Tetragonal KGaS2 from first principles

KGaS2 was built from KGaPo2 (I4/mcm; itself a constructed crystal) by replacing Po by S.

HSE06: hybrid DFT (our DFT code), gave the structure
r2SCAN: meta-GGA DFT (our DFT code), relaxed for itself
PET-MAD-S 1.6: machine-learned potential, relaxed for itself
MS-PBEl: meta-GGA DFT (VASP), at the HSE06 geometry

Computing times, on virtual CPUs of a shared Intel Xeon server
Method | k-points | One run
HSE06 (our DFT code) | 3×3×3 | 3.1 min on 1 CPU
r2SCAN (our DFT code) | 5×5×5 | 96 s on 1 CPU
MS-PBEl (VASP) | 5×5×5 | not given
HISS (our DFT code) | 3×3×3 | 2.3 min on 1 CPU
HSE06+BSE (VASP) | 5×5×5 | not given
PET-MAD-S 1.6 | n/a | under 1 s on 1 CPU
One run is the wall time to compute the 8-atom cell from scratch, at fixed geometry with those k-points, plus any analysis of its bands, orbitals and charges, which differs between methods. Semilocal runs correct the energies, forces and stresses of HSE06 (our DFT code) and HISS (our DFT code) for a coarse k-mesh, and a single run's time leaves them out. The time of a method with +BSE in its name includes its semilocal bands and screening, but not the run whose gap it borrows.

The formation energy's elemental references include the S8 molecule. MS-PBEl is a meta-GGA “made simple”, meant for molecules on metals. MS-PBEl typically makes a semiconductor's gap 0.7 eV too narrow. The HSE06 k-mesh is coarse, which can put its gap about 0.05 eV off.

The crystal is tetragonal (I4/mcm). Its primitive cell in extended XYZ format, in Å:
8
Lattice="-3.8905 3.8905 3.1294 3.8905 -3.8905 3.1294 3.8905 3.8905 -3.1294" pbc="T T T"
K 0 0 4.694
K 0 0 1.565
Ga 3.891 0 1.565
Ga 0 3.891 1.565
S 5.091 1.201 0
S -1.201 2.69 3.129
S 2.69 1.201 3.129
S 1.201 2.69 0

Ga has 4 S at 2.31 Å.

Band gap (eV): HSE06 gives 4.06, r2SCAN gives 3.34, MS-PBEl gives 3.38
Formation energy (eV/atom): HSE06 gives −1.125, r2SCAN gives −1.214, PET-MAD-S 1.6 gives −1.228
Volume per atom (Å³): HSE06 gives 23.68, r2SCAN gives 23.23, PET-MAD-S 1.6 gives 23.20
Bulk modulus (GPa): PET-MAD-S 1.6 gives 32
Harmonic-mean hole mass (m_e): r2SCAN gives 0.95, MS-PBEl gives 1.01
Shear modulus (GPa): PET-MAD-S 1.6 gives 22
Debye temperature from elasticity (K): PET-MAD-S 1.6 gives 305

In HSE06 the gap is indirect. Excitons were added by the Bethe-Salpeter equation (HSE06+BSE, in VASP), on r2SCAN bands moved rigidly to the gap of HSE06. In tests, such excitons' binding energies lay 10 to 90% above those of published calculations. The ions are held still. In a polar crystal their screening weakens the real binding, at times severalfold if it is well under 1 eV. The equation's k-mesh and limited bands can put its refractive index 5% off, or 10% near the absorption edge. HSE06's gap is often 1 to 3 eV too narrow in a wide-gap crystal, and about 1 eV in a thin film, which puts the excitons too low by as much, and an index up to 15% too high. In HSE06+BSE, the lowest direct exciton's binding energy is 0.60 eV and the mean refractive index at 589 nm is 2.31. The binding energy counts from the smallest direct gap, and that exciton is dark or weak.

At 0 K, HSE06 finds no imaginary vibration at the zone centre.